Relaxed crystal structures

NaBa2CuO4 (P4/mmm), relaxed in r2SCAN:
{"group": "P4/mmm", "cell": {"a": 5.874, "c": 3.694}, "sites": [["Ba", "2e", 0, 0.5, 0.5], ["Na", "1c", 0.5, 0.5, 0], ["Cu", "1a", 0, 0, 0], ["O", "4j", 0.225, 0.225, 0]]}

NaBa2CuO4 (I4/mmm), relaxed in r2SCAN:
{"group": "I4/mmm", "cell": {"a": 5.916, "c": 7.305}, "sites": [["Ba", "4d", 0, 0.5, 0.25], ["Na", "2b", 0, 0, 0.5], ["Cu", "2a", 0, 0, 0], ["O", "8h", 0.222, 0.222, 0]]}

NaRa2CuO4 (I4/mmm), relaxed in r2SCAN:
{"group": "I4/mmm", "cell": {"a": 6.001, "c": 7.614}, "sites": [["Ra", "4d", 0, 0.5, 0.25], ["Na", "2b", 0, 0, 0.5], ["Cu", "2a", 0, 0, 0], ["O", "8h", 0.22, 0.22, 0]]}

KRa2CuO4 (I4/mmm), relaxed in r2SCAN:
{"group": "I4/mmm", "cell": {"a": 6.239, "c": 7.403}, "sites": [["Ra", "4d", 0, 0.5, 0.25], ["K", "2b", 0, 0, 0.5], ["Cu", "2a", 0, 0, 0], ["O", "8h", 0.2104, 0.2104, 0]]}

KBa2CuO4 (I4/mmm), relaxed in r2SCAN:
{"group": "I4/mmm", "cell": {"a": 6.157, "c": 7.121}, "sites": [["Ba", "4d", 0, 0.5, 0.25], ["K", "2b", 0, 0, 0.5], ["Cu", "2a", 0, 0, 0], ["O", "8h", 0.2121, 0.2121, 0]]}
